Relaxed structures: P63mc CdBr2(0001) [4H polytype] on I4/mcm TlSe(100)

4 cells of CdBr2(0001) on 1 of TlSe(100), with [1-100] along [001]; the film is strained by +1.8% and +0.8% in the plane and −1.1% along its normal. The learned potential PET-MAD placed the film on the substrate, for up to three pairs of terminations. DFT then relaxed up to 6 Å on each side of the interface, with the rest of the substrate held and the rest of the film rigid, and the same atoms of each slab alone.

The interface (32 Br, 16 Cd, 24 Se and 24 Tl atoms), relaxed in r2SCAN+rVV10:
96
Lattice="7.039 0 0 0 8.0426 0 0 0 61.44" pbc="T T F"
Se 3.513 6.55 6.948
Se 7.036 1.507 6.96
Tl 5.276 8.041 8.246
Tl 1.759 0.009 8.252
Tl 1.752 4.028 8.5
Tl 5.27 4.016 8.497
Se 3.52 1.444 9.756
Se 7.037 6.605 9.752
Se 0 2.584 10.953
Se 3.52 5.459 10.954
Tl 1.76 0 12.397
Tl 5.279 0 12.397
Tl 1.76 4.021 12.397
Tl 5.279 4.021 12.397
Se 3.519 2.576 13.842
Se 0 5.467 13.842
Se 0 1.446 14.972
Se 3.519 6.597 14.972
Tl 1.76 0 16.418
Tl 5.279 0 16.418
Tl 1.76 4.021 16.418
Tl 5.279 4.021 16.418
Se 3.519 1.446 17.863
Se 0 6.597 17.863
Se 0 2.576 18.994
Se 3.519 5.467 18.994
Tl 1.76 0 20.439
Tl 5.279 0 20.439
Tl 1.76 4.021 20.439
Tl 5.279 4.021 20.439
Se 3.519 2.576 21.885
Se 0 5.467 21.885
Se 0 1.446 23.015
Se 3.519 6.597 23.015
Tl 1.76 0 24.46
Tl 5.279 0 24.46
Tl 1.76 4.021 24.46
Tl 5.279 4.021 24.46
Se 3.52 1.439 25.918
Se 0 6.602 25.917
Se 0.071 2.537 27.034
Se 3.592 5.505 27.033
Tl 1.947 0.121 28.385
Tl 5.466 7.917 28.387
Tl 5.327 3.967 28.5
Tl 1.808 4.075 28.498
Se 3.538 2.553 29.838
Se 0.02 5.489 29.838
Br 2.177 0.95 32.748
Br 5.696 7.067 32.75
Br 5.758 3 32.765
Br 2.239 5.016 32.762
Cd 4.555 0.998 34.302
Cd 1.037 2.995 34.283
Cd 4.554 5.021 34.283
Cd 1.037 7.016 34.3
Br 6.909 0.99 35.84
Br 3.375 2.994 35.819
Br 6.894 5.021 35.818
Br 3.388 7.024 35.843
Br 2.199 0.989 38.959
Br 5.719 3 38.959
Br 2.199 5.01 38.959
Br 5.719 7.021 38.959
Cd 6.892 0.991 40.504
Cd 3.373 3.001 40.504
Cd 6.892 5.012 40.504
Cd 3.373 7.022 40.504
Br 4.545 0.991 42.048
Br 1.025 3.002 42.048
Br 4.545 5.012 42.048
Br 1.025 7.023 42.048
Br 2.202 0.99 45.197
Br 5.722 3.001 45.197
Br 2.202 5.011 45.197
Br 5.722 7.022 45.197
Cd 4.549 0.988 46.744
Cd 1.03 2.999 46.744
Cd 4.549 5.01 46.744
Cd 1.03 7.02 46.744
Br 6.896 0.989 48.292
Br 3.376 2.999 48.292
Br 6.896 5.01 48.292
Br 3.376 7.021 48.292
Br 2.188 0.986 51.418
Br 5.708 2.997 51.418
Br 2.188 5.007 51.418
Br 5.708 7.018 51.418
Cd 6.882 0.989 52.954
Cd 3.363 3 52.954
Cd 6.882 5.01 52.954
Cd 3.363 7.021 52.954
Br 4.535 0.989 54.49
Br 1.015 3 54.49
Br 4.535 5.01 54.49
Br 1.015 7.021 54.49

The slab of I4/mcm TlSe(100) alone (24 Se and 24 Tl atoms), relaxed in r2SCAN+rVV10:
48
Lattice="7.039 0 0 0 8.0426 0 0 0 36" pbc="T T F"
Se 7.036 1.507 6.524
Se 3.513 6.55 6.512
Tl 1.759 0.009 7.816
Tl 5.276 8.041 7.81
Tl 1.752 4.028 8.064
Tl 5.27 4.016 8.061
Se 3.52 1.444 9.319
Se 7.037 6.605 9.316
Se 0 2.584 10.517
Se 3.52 5.459 10.518
Tl 1.76 0 11.96
Tl 5.279 0 11.96
Tl 1.76 4.021 11.96
Tl 5.279 4.021 11.96
Se 3.519 2.576 13.406
Se 0 5.467 13.406
Se 0 1.446 14.536
Se 3.519 6.597 14.536
Tl 1.76 0 15.982
Tl 5.279 0 15.982
Tl 1.76 4.021 15.982
Tl 5.279 4.021 15.982
Se 3.519 1.446 17.427
Se 0 6.597 17.427
Se 0 2.576 18.557
Se 3.519 5.467 18.557
Tl 1.76 0 20.003
Tl 5.279 0 20.003
Tl 1.76 4.021 20.003
Tl 5.279 4.021 20.003
Se 3.519 2.576 21.449
Se 0 5.467 21.449
Se 0 1.446 22.579
Se 3.519 6.597 22.579
Tl 1.76 0 24.024
Tl 5.279 0 24.024
Tl 1.76 4.021 24.024
Tl 5.279 4.021 24.024
Se 3.522 1.446 25.472
Se 0.002 6.595 25.471
Se 6.989 2.561 26.622
Se 3.471 5.478 26.622
Tl 5.109 0.144 27.919
Tl 1.591 7.892 27.919
Tl 1.745 3.948 28.121
Tl 5.264 4.089 28.122
Se 3.547 2.547 29.462
Se 0.028 5.492 29.46

The strained slab of P63mc CdBr2(0001) [4H polytype] alone (32 Br and 16 Cd atoms), relaxed in r2SCAN+rVV10:
48
Lattice="7.039 0 0 0 8.0426 0 0 0 35.84" pbc="T T F"
Br 2.216 0.985 7.055
Br 5.735 2.996 7.055
Br 2.216 5.007 7.055
Br 5.735 7.017 7.055
Cd 4.564 0.985 8.596
Cd 1.045 2.996 8.596
Cd 4.564 5.007 8.596
Cd 1.045 7.017 8.596
Br 6.911 0.983 10.131
Br 3.391 2.994 10.131
Br 6.911 5.005 10.131
Br 3.391 7.015 10.131
Br 2.208 0.986 13.253
Br 5.728 2.997 13.253
Br 2.208 5.007 13.253
Br 5.728 7.018 13.253
Cd 6.901 0.988 14.798
Cd 3.381 2.998 14.798
Cd 6.901 5.009 14.798
Cd 3.381 7.019 14.798
Br 4.554 0.988 16.343
Br 1.034 2.998 16.343
Br 4.554 5.009 16.343
Br 1.034 7.02 16.343
Br 2.211 0.987 19.492
Br 5.731 2.997 19.492
Br 2.211 5.008 19.492
Br 5.731 7.019 19.492
Cd 4.558 0.985 21.038
Cd 1.039 2.996 21.038
Cd 4.558 5.006 21.038
Cd 1.039 7.017 21.038
Br 6.905 0.986 22.587
Br 3.385 2.996 22.587
Br 6.905 5.007 22.587
Br 3.385 7.017 22.587
Br 2.197 0.983 25.712
Br 5.717 2.994 25.712
Br 2.197 5.004 25.712
Br 5.717 7.015 25.712
Cd 6.891 0.986 27.249
Cd 3.372 2.997 27.249
Cd 6.891 5.007 27.249
Cd 3.372 7.018 27.249
Br 4.544 0.986 28.785
Br 1.024 2.997 28.785
Br 4.544 5.007 28.785
Br 1.024 7.018 28.785
